Relaxed structures from a DFT study of V on Si's site at the Si core of the basal 30° Shockley partial in SiC (P63mc)

They can include metastable forms and reference structures, such as a clean host or a free molecule. Learned potentials proposed many of the starting structures, and made any amorphous part.

The defect in the perfect supercell (C448Si447V, net moment 1 μB), relaxed in r2SCAN:
896
Lattice="18.6574 -20.1532 -1.5388 18.6574 20.1532 1.5388 0 0 12.3107" pbc="T T T"
Si 17.768 -17.633 0
C 17.768 -15.738 0
Si 15.992 -15.115 0
Si 21.324 -15.115 0
C 15.992 -13.227 0
C 21.323 -13.226 0
Si 14.215 -12.596 0
Si 19.546 -12.596 0
Si 24.877 -12.596 0
C 14.215 -10.701 0
C 19.546 -10.701 0
C 24.876 -10.701 0
Si 10.662 -10.078 0
Si 15.992 -10.078 0
Si 21.323 -10.077 0
Si 26.653 -10.078 0
C 10.662 -8.189 0
C 15.992 -8.189 0
C 21.322 -8.189 0
C 26.652 -8.189 0
Si 7.109 -7.558 0
Si 12.439 -7.558 0
Si 17.769 -7.558 0
Si 23.099 -7.558 0
Si 28.429 -7.558 0
C 7.111 -5.664 0
C 12.44 -5.663 0
C 17.769 -5.663 0
C 23.099 -5.663 0
C 28.428 -5.664 0
Si 5.335 -5.039 -0.001
Si 10.663 -5.04 0
Si 15.993 -5.04 0
Si 21.322 -5.04 0
Si 26.652 -5.04 0
Si 31.981 -5.04 0
C 10.665 -3.151 0
C 15.993 -3.151 0
C 21.322 -3.151 0
C 26.651 -3.151 0
C 31.978 -3.151 -0.001
C 5.349 -3.15 -0.008
Si 3.574 -2.517 -0.011
Si 8.889 -2.52 -0.001
Si 14.217 -2.52 0
Si 19.546 -2.52 0
Si 24.875 -2.52 0
Si 30.203 -2.52 0
C 3.564 -0.621 -0.003
C 8.887 -0.625 0
C 14.216 -0.625 0
C 19.546 -0.625 0
C 24.875 -0.625 0
C 30.205 -0.625 0
C 35.537 -0.622 -0.002
Si 10.664 -0.001 0
Si 15.993 -0.002 0
Si 21.323 -0.001 0
Si 26.652 -0.001 0
Si 31.982 -0.001 0
Si 18.659 -20.147 1.548
C 18.654 -18.257 1.544
Si 20.435 -17.632 1.539
C 15.103 -15.739 1.539
C 20.435 -15.738 1.539
Si 18.657 -15.115 1.539
C 13.326 -13.227 1.539
C 18.657 -13.226 1.539
C 23.989 -13.226 1.539
Si 16.88 -12.596 1.539
Si 22.211 -12.596 1.539
C 11.55 -10.702 1.539
C 16.881 -10.701 1.539
C 22.211 -10.701 1.539
Si 13.327 -10.078 1.539
Si 18.657 -10.078 1.539
Si 23.988 -10.077 1.539
C 7.997 -8.189 1.539
C 13.327 -8.189 1.539
C 18.657 -8.189 1.539
C 23.987 -8.189 1.539
C 29.317 -8.189 1.539
Si 9.774 -7.558 1.539
Si 15.104 -7.558 1.539
Si 20.434 -7.558 1.539
Si 25.764 -7.558 1.539
C 9.775 -5.664 1.539
C 15.105 -5.663 1.539
C 20.434 -5.663 1.539
C 25.764 -5.663 1.539
C 31.093 -5.664 1.539
Si 7.999 -5.04 1.539
Si 13.328 -5.04 1.539
Si 18.658 -5.04 1.539
Si 23.987 -5.039 1.539
Si 29.316 -5.04 1.539
C 8.002 -3.151 1.539
C 13.329 -3.151 1.539
C 18.658 -3.151 1.539
C 23.987 -3.151 1.539
C 29.315 -3.151 1.539
Si 6.227 -2.519 1.539
Si 11.552 -2.52 1.539
Si 16.881 -2.52 1.539
Si 22.21 -2.52 1.539
Si 27.539 -2.52 1.539
Si 32.865 -2.52 1.539
C 0.898 -0.552 1.539
C 6.224 -0.624 1.539
C 11.552 -0.625 1.539
C 16.881 -0.625 1.539
C 22.211 -0.625 1.539
C 27.54 -0.625 1.539
C 32.871 -0.625 1.539
Si 2.683 0.01 1.539
Si 8 0 1.539
Si 13.328 -0.001 1.539
Si 18.658 -0.001 1.539
Si 23.987 -0.001 1.539
Si 29.317 -0.001 1.539
Si 34.648 0 1.539
C 2.673 1.897 1.539
C 7.999 1.888 1.539
C 13.328 1.887 1.539
C 18.658 1.887 1.539
C 23.988 1.887 1.539
C 29.318 1.888 1.539
C 34.648 1.888 1.539
Si 4.448 2.524 1.539
Si 9.775 2.519 1.539
Si 15.104 2.518 1.539
Si 20.434 2.518 1.539
Si 25.764 2.519 1.539
Si 31.095 2.519 1.539
C 4.445 4.417 1.539
C 9.774 4.414 1.539
C 15.104 4.413 1.539
C 20.434 4.413 1.539
C 25.765 4.413 1.539
C 31.095 4.414 1.539
Si 7.997 5.038 1.539
Si 13.327 5.036 1.539
Si 18.658 5.036 1.539
Si 23.988 5.037 1.539
Si 29.318 5.037 1.539
C 7.996 6.926 1.539
C 13.326 6.925 1.539
C 18.657 6.925 1.539
C 23.988 6.926 1.539
C 29.319 6.926 1.539
Si 11.55 7.556 1.539
Si 16.88 7.555 1.539
Si 22.211 7.556 1.539
Si 27.542 7.557 1.539
C 16.88 9.45 1.539
C 11.549 9.451 1.539
C 22.212 9.451 1.539
C 27.542 9.452 1.539
Si 13.326 10.074 1.539
Si 18.657 10.073 1.539
Si 23.989 10.075 1.538
C 13.325 11.963 1.539
C 18.657 11.961 1.538
C 23.989 11.963 1.538
Si 15.102 12.593 1.539
Si 20.435 12.592 1.538
C 15.101 14.489 1.539
C 20.434 14.488 1.539
Si 18.65 15.095 1.532
C 18.608 16.969 1.484
Si 16.86 17.636 1.531
Si 17.766 -17.63 3.08
C 17.768 -15.736 3.079
Si 15.991 -15.114 3.078
Si 21.323 -15.115 3.078
C 15.991 -13.226 3.078
C 21.323 -13.227 3.078
Si 14.215 -12.596 3.078
Si 19.546 -12.596 3.078
Si 24.877 -12.596 3.078
C 14.215 -10.701 3.078
C 19.546 -10.701 3.078
C 24.876 -10.701 3.078
Si 10.662 -10.078 3.078
Si 15.992 -10.077 3.078
Si 21.323 -10.077 3.078
Si 26.653 -10.078 3.078
C 10.662 -8.189 3.078
C 15.992 -8.189 3.078
C 21.323 -8.189 3.078
C 26.652 -8.189 3.078
Si 7.109 -7.558 3.078
Si 12.439 -7.558 3.078
Si 17.769 -7.558 3.078
Si 23.099 -7.558 3.078
Si 28.429 -7.558 3.078
C 7.111 -5.664 3.078
C 12.44 -5.663 3.078
C 17.769 -5.663 3.078
C 23.099 -5.663 3.078
C 28.428 -5.664 3.078
Si 5.335 -5.039 3.079
Si 10.663 -5.04 3.078
Si 15.993 -5.04 3.078
Si 21.322 -5.04 3.078
Si 26.652 -5.04 3.078
Si 31.981 -5.04 3.078
C 10.665 -3.151 3.078
C 15.993 -3.151 3.078
C 21.322 -3.151 3.078
C 26.651 -3.151 3.078
C 31.978 -3.151 3.079
C 5.349 -3.15 3.085
Si 3.574 -2.517 3.088
Si 8.889 -2.52 3.078
Si 14.217 -2.52 3.078
Si 19.546 -2.52 3.078
Si 24.875 -2.52 3.078
Si 30.203 -2.52 3.078
C 3.564 -0.621 3.081
C 8.887 -0.625 3.078
C 14.216 -0.625 3.078
C 19.546 -0.625 3.078
C 24.875 -0.625 3.078
C 30.205 -0.625 3.078
C 35.537 -0.622 3.08
Si 5.338 0.002 3.079
Si 10.664 -0.001 3.078
Si 15.993 -0.002 3.078
Si 21.323 -0.001 3.078
Si 26.652 -0.001 3.078
Si 31.982 -0.001 3.078
C 5.335 1.89 3.078
C 10.663 1.888 3.078
C 15.993 1.887 3.078
C 21.323 1.887 3.078
C 26.653 1.888 3.078
C 31.983 1.888 3.078
Si 7.111 2.52 3.078
Si 12.44 2.518 3.078
Si 17.77 2.518 3.078
Si 23.099 2.518 3.078
Si 28.429 2.519 3.078
Si 33.76 2.519 3.078
C 7.109 4.415 3.078
C 12.439 4.413 3.078
C 17.769 4.413 3.078
C 23.1 4.413 3.078
C 28.43 4.414 3.078
Si 5.332 5.039 3.078
Si 10.662 5.037 3.078
Si 15.992 5.036 3.078
Si 21.323 5.037 3.078
Si 26.653 5.037 3.078
Si 31.984 5.037 3.078
C 10.661 6.926 3.078
C 15.992 6.925 3.078
C 21.323 6.925 3.078
C 26.653 6.926 3.078
Si 8.885 7.557 3.078
Si 14.215 7.556 3.078
Si 19.546 7.555 3.078
Si 24.877 7.557 3.078
Si 30.207 7.557 3.078
C 14.214 9.45 3.078
C 19.546 9.45 3.078
C 8.884 9.452 3.078
C 24.877 9.451 3.078
Si 10.661 10.075 3.078
Si 15.991 10.073 3.078
Si 21.323 10.074 3.078
Si 26.654 10.075 3.078
C 15.989 11.961 3.078
C 21.324 11.963 3.078
Si 12.437 12.595 3.078
Si 17.766 12.589 3.078
Si 23.102 12.592 3.078
C 17.765 14.482 3.078
C 23.106 14.486 3.078
Si 15.989 15.113 3.078
Si 21.327 15.109 3.078
C 15.982 17.003 3.078
C 21.406 16.994 3.077
V 19.548 17.634 3.078
C 18.657 -18.265 4.617
Si 20.434 -17.634 4.617
C 15.102 -15.739 4.617
C 20.434 -15.739 4.616
Si 18.657 -15.114 4.617
C 13.326 -13.227 4.617
C 18.658 -13.226 4.617
C 23.988 -13.227 4.617
Si 16.88 -12.596 4.617
Si 22.211 -12.596 4.617
C 11.55 -10.701 4.617
C 16.881 -10.701 4.617
C 22.211 -10.701 4.617
Si 13.327 -10.078 4.617
Si 18.657 -10.077 4.617
Si 23.988 -10.077 4.617
C 7.997 -8.189 4.617
C 13.327 -8.189 4.617
C 18.657 -8.189 4.617
C 23.987 -8.189 4.617
C 29.317 -8.19 4.617
Si 9.774 -7.558 4.617
Si 15.104 -7.558 4.617
Si 20.434 -7.558 4.617
Si 25.764 -7.558 4.617
C 9.775 -5.664 4.617
C 15.105 -5.663 4.617
C 20.434 -5.663 4.617
C 25.764 -5.663 4.617
C 31.093 -5.664 4.617
Si 7.999 -5.039 4.617
Si 13.328 -5.04 4.617
Si 18.658 -5.04 4.617
Si 23.987 -5.039 4.616
Si 29.316 -5.04 4.617
C 8.004 -3.151 4.619
C 13.329 -3.151 4.617
C 18.658 -3.151 4.617
C 23.987 -3.151 4.616
C 29.315 -3.151 4.617
Si 6.23 -2.518 4.621
Si 11.553 -2.52 4.617
Si 16.881 -2.52 4.617
Si 22.21 -2.52 4.616
Si 27.539 -2.52 4.617
Si 32.862 -2.52 4.62
C 0.889 -0.626 4.62
C 6.225 -0.624 4.619
C 11.552 -0.625 4.617
C 16.881 -0.625 4.617
C 22.211 -0.625 4.617
C 27.54 -0.625 4.617
C 32.869 -0.625 4.617
Si 2.668 0 4.617
Si 8 0 4.618
Si 13.329 -0.001 4.617
Si 18.658 -0.001 4.617
Si 23.987 -0.001 4.617
Si 29.317 -0.001 4.617
Si 34.647 0.001 4.618
C 2.666 1.888 4.617
C 7.999 1.888 4.617
C 13.328 1.887 4.617
C 18.658 1.887 4.617
C 23.988 1.887 4.617
C 29.317 1.888 4.617
C 34.648 1.889 4.618
Si 4.444 2.519 4.616
Si 9.775 2.519 4.617
Si 15.105 2.518 4.617
Si 20.434 2.518 4.617
Si 25.764 2.519 4.617
Si 31.094 2.519 4.617
C 4.443 4.414 4.616
C 9.774 4.414 4.617
C 15.104 4.413 4.617
C 20.434 4.413 4.617
C 25.765 4.413 4.617
C 31.095 4.414 4.617
Si 7.997 5.038 4.617
Si 13.327 5.036 4.617
Si 18.658 5.036 4.617
Si 23.988 5.037 4.617
Si 29.318 5.037 4.617
C 7.996 6.926 4.617
C 13.326 6.925 4.617
C 18.657 6.925 4.617
C 23.988 6.926 4.617
C 29.319 6.926 4.617
Si 11.55 7.556 4.617
Si 16.88 7.555 4.617
Si 22.211 7.556 4.617
Si 27.542 7.557 4.617
C 16.88 9.45 4.617
C 11.549 9.451 4.617
C 22.212 9.451 4.617
C 27.542 9.452 4.617
Si 13.326 10.074 4.617
Si 18.657 10.073 4.617
Si 23.989 10.075 4.617
C 13.325 11.963 4.617
C 18.657 11.961 4.617
C 23.989 11.963 4.617
Si 15.102 12.593 4.617
Si 20.435 12.592 4.617
C 15.101 14.489 4.617
C 20.434 14.488 4.616
Si 18.65 15.095 4.623
Si 16.86 17.636 4.625
C 18.607 16.97 4.671
Si 17.768 -17.634 6.155
C 17.768 -15.739 6.155
Si 15.991 -15.115 6.155
Si 21.323 -15.115 6.155
C 15.992 -13.227 6.155
C 21.323 -13.227 6.155
Si 14.215 -12.596 6.155
Si 19.546 -12.595 6.155
Si 24.877 -12.596 6.155
C 14.215 -10.701 6.155
C 19.546 -10.701 6.155
C 24.876 -10.701 6.155
Si 10.662 -10.078 6.155
Si 15.992 -10.078 6.155
Si 21.323 -10.077 6.155
Si 26.653 -10.078 6.155
C 10.662 -8.189 6.156
C 15.992 -8.189 6.155
C 21.323 -8.189 6.155
C 26.652 -8.189 6.155
Si 7.108 -7.558 6.155
Si 12.439 -7.558 6.155
Si 17.769 -7.558 6.155
Si 23.099 -7.558 6.155
Si 28.429 -7.558 6.155
C 7.109 -5.663 6.155
C 12.44 -5.664 6.156
C 17.77 -5.663 6.155
C 23.099 -5.663 6.155
C 28.428 -5.664 6.155
Si 5.332 -5.039 6.155
Si 10.664 -5.04 6.156
Si 15.993 -5.04 6.155
Si 21.322 -5.04 6.155
Si 26.651 -5.04 6.155
Si 31.98 -5.04 6.156
C 5.334 -3.15 6.156
C 10.666 -3.151 6.156
C 15.994 -3.151 6.155
C 21.322 -3.151 6.155
C 26.651 -3.151 6.155
C 31.976 -3.151 6.158
Si 3.556 -2.519 6.157
Si 8.89 -2.519 6.157
Si 14.217 -2.52 6.155
Si 19.546 -2.52 6.155
Si 24.875 -2.52 6.155
Si 30.201 -2.52 6.157
C 3.556 -0.625 6.156
C 8.888 -0.625 6.156
C 14.217 -0.625 6.155
C 19.546 -0.625 6.155
C 24.875 -0.625 6.155
C 30.204 -0.625 6.156
C 35.536 -0.625 6.156
Si -0.001 -0.001 6.157
Si 5.333 0 6.156
Si 10.664 -0.001 6.156
Si 15.993 -0.002 6.155
Si 21.323 -0.001 6.155
Si 26.652 -0.001 6.155
Si 31.981 -0.001 6.156
C 5.332 1.888 6.155
C 10.663 1.888 6.156
C 15.993 1.887 6.155
C 21.323 1.887 6.155
C 26.652 1.888 6.155
C 31.982 1.888 6.156
Si 7.109 2.519 6.155
Si 12.44 2.518 6.155
Si 17.77 2.518 6.155
Si 23.099 2.518 6.155
Si 28.429 2.519 6.155
Si 33.759 2.52 6.156
C 7.108 4.414 6.155
C 12.439 4.413 6.155
C 17.769 4.413 6.155
C 23.1 4.413 6.155
C 28.43 4.414 6.155
Si 5.331 5.038 6.155
Si 10.662 5.037 6.156
Si 15.992 5.036 6.155
Si 21.323 5.037 6.155
Si 26.653 5.037 6.155
Si 31.983 5.038 6.156
C 10.661 6.926 6.155
C 15.992 6.925 6.155
C 21.323 6.925 6.155
C 26.653 6.926 6.155
Si 8.885 7.557 6.155
Si 14.215 7.555 6.155
Si 19.546 7.555 6.155
Si 24.877 7.557 6.155
Si 30.207 7.557 6.155
C 14.214 9.45 6.155
C 19.546 9.45 6.155
C 8.884 9.451 6.155
C 24.877 9.451 6.156
Si 10.661 10.075 6.155
Si 15.99 10.072 6.155
Si 21.323 10.074 6.155
Si 26.654 10.075 6.155
C 15.989 11.96 6.156
C 21.323 11.963 6.156
Si 12.437 12.594 6.155
Si 17.765 12.586 6.159
Si 23.1 12.595 6.155
C 17.761 14.476 6.162
C 23.1 14.491 6.155
Si 15.987 15.111 6.157
Si 21.323 15.114 6.155
C 15.975 17.001 6.163
C 21.324 17.003 6.156
Si 19.544 17.633 6.161
C 18.657 -18.265 7.694
Si 20.434 -17.634 7.694
C 15.102 -15.739 7.694
C 20.434 -15.739 7.694
Si 18.657 -15.114 7.694
C 13.326 -13.227 7.694
C 18.658 -13.226 7.694
C 23.988 -13.227 7.694
Si 16.88 -12.596 7.694
Si 22.211 -12.596 7.694
C 11.55 -10.701 7.694
C 16.881 -10.701 7.694
C 22.211 -10.701 7.694
Si 13.327 -10.078 7.694
Si 18.658 -10.077 7.694
Si 23.988 -10.078 7.694
C 7.997 -8.189 7.694
C 13.327 -8.189 7.694
C 18.658 -8.189 7.694
C 23.987 -8.189 7.694
C 29.317 -8.19 7.694
Si 9.774 -7.558 7.694
Si 15.104 -7.558 7.694
Si 20.434 -7.558 7.694
Si 25.764 -7.558 7.694
C 9.774 -5.663 7.694
C 15.105 -5.664 7.694
C 20.434 -5.663 7.694
C 25.764 -5.663 7.694
C 31.092 -5.665 7.694
Si 7.998 -5.039 7.694
Si 13.328 -5.04 7.694
Si 18.658 -5.04 7.694
Si 23.987 -5.039 7.694
Si 29.315 -5.04 7.694
C 7.999 -3.15 7.694
C 13.33 -3.151 7.694
C 18.658 -3.151 7.694
C 23.987 -3.151 7.694
C 29.313 -3.151 7.694
Si 6.222 -2.519 7.694
Si 11.554 -2.52 7.694
Si 16.881 -2.52 7.694
Si 22.21 -2.52 7.694
Si 27.538 -2.52 7.694
Si 32.868 -2.52 7.694
C 0.889 -0.625 7.694
C 6.222 -0.624 7.694
C 11.553 -0.625 7.694
C 16.881 -0.625 7.694
C 22.211 -0.625 7.694
C 27.54 -0.625 7.694
C 32.87 -0.625 7.694
Si 2.666 -0.001 7.694
Si 7.999 -0.001 7.694
Si 13.329 -0.001 7.694
Si 18.658 -0.001 7.694
Si 23.987 -0.001 7.694
Si 29.316 -0.001 7.694
Si 34.647 -0.001 7.694
C 2.666 1.888 7.694
C 7.998 1.888 7.694
C 13.328 1.887 7.694
C 18.658 1.887 7.694
C 23.988 1.887 7.694
C 29.317 1.888 7.694
C 34.648 1.888 7.694
Si 4.443 2.519 7.694
Si 9.775 2.519 7.694
Si 15.105 2.518 7.694
Si 20.434 2.518 7.694
Si 25.764 2.519 7.694
Si 31.094 2.519 7.694
C 4.442 4.414 7.694
C 9.774 4.413 7.694
C 15.104 4.413 7.694
C 20.434 4.413 7.694
C 25.765 4.413 7.694
C 31.095 4.414 7.694
Si 7.997 5.037 7.694
Si 13.327 5.036 7.694
Si 18.658 5.036 7.694
Si 23.988 5.037 7.694
Si 29.318 5.037 7.694
C 7.996 6.926 7.694
C 13.326 6.925 7.694
C 18.657 6.924 7.694
C 23.988 6.926 7.694
C 29.318 6.926 7.694
Si 11.55 7.556 7.694
Si 16.88 7.555 7.694
Si 22.211 7.556 7.694
Si 27.542 7.557 7.694
C 16.88 9.45 7.694
C 11.549 9.451 7.694
C 22.212 9.451 7.694
C 27.542 9.452 7.694
Si 13.326 10.074 7.694
Si 18.658 10.072 7.695
Si 23.988 10.075 7.694
C 13.325 11.963 7.694
C 18.657 11.96 7.696
C 23.988 11.964 7.694
Si 15.101 12.593 7.695
Si 20.434 12.594 7.694
C 15.099 14.488 7.695
C 20.433 14.489 7.694
Si 18.654 15.11 7.695
C 18.655 17 7.699
Si 16.876 17.632 7.695
Si 17.766 -17.63 9.23
C 17.768 -15.736 9.231
Si 15.991 -15.114 9.233
Si 21.323 -15.115 9.233
C 15.991 -13.226 9.233
C 21.323 -13.227 9.233
Si 14.215 -12.596 9.233
Si 19.546 -12.596 9.233
Si 24.877 -12.596 9.233
C 14.215 -10.701 9.233
C 19.546 -10.701 9.233
C 24.876 -10.701 9.233
Si 10.662 -10.078 9.233
Si 15.992 -10.077 9.233
Si 21.323 -10.077 9.233
Si 26.653 -10.078 9.233
C 10.662 -8.189 9.233
C 15.992 -8.189 9.233
C 21.323 -8.189 9.233
C 26.652 -8.189 9.233
Si 7.108 -7.558 9.233
Si 12.439 -7.558 9.233
Si 17.769 -7.558 9.233
Si 23.099 -7.558 9.233
Si 28.429 -7.558 9.233
C 7.109 -5.663 9.233
C 12.44 -5.664 9.233
C 17.77 -5.663 9.233
C 23.099 -5.663 9.233
C 28.428 -5.664 9.233
Si 5.332 -5.039 9.233
Si 10.664 -5.04 9.233
Si 15.993 -5.04 9.233
Si 21.322 -5.04 9.233
Si 26.651 -5.04 9.233
Si 31.98 -5.04 9.232
C 5.334 -3.15 9.232
C 10.666 -3.151 9.232
C 15.994 -3.151 9.233
C 21.322 -3.151 9.233
C 26.651 -3.151 9.233
C 31.976 -3.152 9.231
Si 3.556 -2.519 9.231
Si 8.89 -2.519 9.232
Si 14.217 -2.52 9.233
Si 19.546 -2.52 9.233
Si 24.875 -2.52 9.233
Si 30.201 -2.52 9.232
C 3.556 -0.625 9.232
C 8.888 -0.625 9.232
C 14.217 -0.625 9.233
C 19.546 -0.625 9.233
C 24.875 -0.625 9.233
C 30.204 -0.625 9.233
C 35.536 -0.625 9.233
Si -0.001 -0.001 9.232
Si 5.333 0 9.232
Si 10.664 -0.001 9.233
Si 15.993 -0.002 9.233
Si 21.323 -0.001 9.233
Si 26.652 -0.001 9.233
Si 31.981 -0.001 9.233
C 5.332 1.888 9.233
C 10.663 1.888 9.233
C 15.993 1.887 9.233
C 21.323 1.887 9.233
C 26.652 1.888 9.233
C 31.982 1.888 9.233
Si 7.109 2.519 9.233
Si 12.44 2.518 9.233
Si 17.77 2.518 9.233
Si 23.1 2.518 9.233
Si 28.429 2.519 9.233
Si 33.759 2.52 9.232
C 7.108 4.414 9.233
C 12.439 4.413 9.233
C 17.769 4.413 9.233
C 23.1 4.413 9.233
C 28.43 4.414 9.233
Si 5.331 5.038 9.233
Si 10.662 5.037 9.233
Si 15.992 5.036 9.233
Si 21.323 5.036 9.233
Si 26.653 5.037 9.233
Si 31.983 5.038 9.233
C 10.661 6.926 9.233
C 15.992 6.925 9.233
C 21.323 6.925 9.233
C 26.653 6.926 9.233
Si 8.884 7.557 9.233
Si 14.215 7.556 9.233
Si 19.546 7.555 9.233
Si 24.877 7.557 9.233
Si 30.207 7.557 9.233
C 19.547 9.449 9.233
C 8.884 9.451 9.233
C 14.214 9.45 9.233
C 24.877 9.452 9.233
Si 10.66 10.075 9.233
Si 15.991 10.073 9.233
Si 21.323 10.075 9.233
Si 26.654 10.075 9.233
C 15.991 11.962 9.233
C 21.323 11.964 9.233
Si 12.436 12.594 9.233
Si 17.768 12.592 9.233
Si 23.1 12.595 9.233
C 17.766 14.487 9.233
C 23.1 14.49 9.233
Si 15.989 15.112 9.233
Si 21.322 15.113 9.233
C 15.988 17.001 9.233
C 21.323 17.002 9.233
Si 19.546 17.633 9.233
Si 18.659 -20.147 10.763
C 18.654 -18.257 10.766
Si 20.435 -17.632 10.771
C 15.103 -15.739 10.772
C 20.435 -15.738 10.772
Si 18.657 -15.115 10.771
C 13.326 -13.227 10.772
C 18.657 -13.226 10.772
C 23.989 -13.226 10.771
Si 16.88 -12.596 10.772
Si 22.211 -12.596 10.772
C 11.55 -10.701 10.772
C 16.881 -10.701 10.772
C 22.211 -10.701 10.772
Si 13.327 -10.078 10.772
Si 18.657 -10.078 10.772
Si 23.988 -10.077 10.772
C 7.997 -8.189 10.772
C 13.327 -8.189 10.772
C 18.657 -8.189 10.772
C 23.987 -8.189 10.772
C 29.317 -8.19 10.772
Si 9.774 -7.558 10.772
Si 15.104 -7.558 10.772
Si 20.434 -7.558 10.772
Si 25.764 -7.558 10.772
C 9.775 -5.664 10.772
C 15.105 -5.663 10.772
C 20.434 -5.663 10.772
C 25.764 -5.663 10.772
C 31.093 -5.664 10.772
Si 7.999 -5.039 10.771
Si 13.328 -5.04 10.772
Si 18.658 -5.04 10.772
Si 23.987 -5.039 10.772
Si 29.316 -5.04 10.772
C 8.004 -3.151 10.769
C 13.329 -3.151 10.772
C 18.658 -3.151 10.772
C 23.987 -3.151 10.772
C 29.315 -3.151 10.772
Si 6.23 -2.518 10.767
Si 11.553 -2.52 10.772
Si 16.881 -2.52 10.772
Si 22.21 -2.52 10.772
Si 27.539 -2.52 10.772
Si 32.862 -2.52 10.768
C 0.889 -0.625 10.769
C 6.225 -0.624 10.77
C 11.552 -0.625 10.772
C 16.881 -0.625 10.772
C 22.211 -0.625 10.772
C 27.54 -0.625 10.772
C 32.869 -0.625 10.771
Si 2.668 0 10.771
Si 8 0 10.771
Si 13.329 -0.001 10.772
Si 18.658 -0.001 10.772
Si 23.987 -0.001 10.772
Si 29.317 -0.001 10.772
Si 34.647 0.001 10.771
C 2.666 1.888 10.772
C 7.999 1.888 10.771
C 13.328 1.887 10.772
C 18.658 1.887 10.772
C 23.988 1.887 10.772
C 29.317 1.888 10.772
C 34.648 1.889 10.771
Si 4.444 2.519 10.772
Si 9.775 2.519 10.772
Si 15.105 2.518 10.772
Si 20.434 2.518 10.772
Si 25.764 2.519 10.772
Si 31.094 2.519 10.772
C 4.443 4.414 10.772
C 9.774 4.414 10.772
C 15.104 4.413 10.772
C 20.434 4.413 10.772
C 25.765 4.413 10.772
C 31.095 4.414 10.772
Si 7.997 5.038 10.772
Si 13.327 5.036 10.772
Si 18.658 5.036 10.772
Si 23.988 5.037 10.772
Si 29.318 5.037 10.772
C 7.996 6.926 10.772
C 13.326 6.925 10.772
C 18.657 6.924 10.772
C 23.988 6.926 10.772
C 29.319 6.926 10.772
Si 11.55 7.556 10.772
Si 16.88 7.555 10.772
Si 22.211 7.556 10.772
Si 27.542 7.557 10.772
C 16.88 9.45 10.772
C 11.549 9.451 10.772
C 22.212 9.451 10.772
C 27.542 9.452 10.772
Si 13.326 10.074 10.772
Si 18.658 10.072 10.771
Si 23.988 10.075 10.772
C 13.325 11.963 10.772
C 18.658 11.96 10.771
C 23.988 11.964 10.772
Si 15.101 12.593 10.771
Si 20.434 12.594 10.772
C 15.099 14.488 10.771
C 20.433 14.489 10.772
Si 18.654 15.11 10.771
C 18.655 17 10.767
Si 16.876 17.632 10.771
Si 5.338 0.002 12.309
C 5.335 1.89 12.31
C 10.663 1.888 12.311
C 15.993 1.887 12.311
C 21.323 1.887 12.311
C 26.653 1.888 12.311
C 31.983 1.888 12.311
Si 7.111 2.52 12.31
Si 12.44 2.518 12.311
Si 17.77 2.518 12.311
Si 23.099 2.518 12.311
Si 28.429 2.519 12.311
Si 33.76 2.519 12.31
C 7.109 4.415 12.311
C 12.439 4.413 12.311
C 17.769 4.413 12.311
C 23.1 4.413 12.311
C 28.43 4.413 12.311
Si 5.332 5.039 12.31
Si 10.662 5.037 12.311
Si 15.992 5.036 12.311
Si 21.323 5.037 12.311
Si 26.653 5.037 12.311
Si 31.984 5.037 12.311
C 10.661 6.926 12.311
C 15.992 6.925 12.311
C 21.323 6.925 12.311
C 26.653 6.926 12.311
Si 8.885 7.557 12.311
Si 14.215 7.555 12.311
Si 19.546 7.555 12.311
Si 24.877 7.557 12.31
Si 30.207 7.557 12.311
C 14.214 9.45 12.311
C 19.546 9.45 12.311
C 8.884 9.452 12.311
C 24.877 9.451 12.31
Si 10.661 10.075 12.311
Si 15.99 10.072 12.311
Si 21.323 10.074 12.31
Si 26.654 10.075 12.311
C 15.989 11.96 12.31
C 21.323 11.963 12.31
Si 12.437 12.594 12.311
Si 17.765 12.586 12.307
Si 23.1 12.595 12.311
C 17.761 14.476 12.303
C 23.1 14.491 12.311
Si 15.987 15.111 12.309
Si 21.323 15.114 12.311
C 15.975 17.001 12.304
C 21.324 17.003 12.309
Si 19.544 17.633 12.305
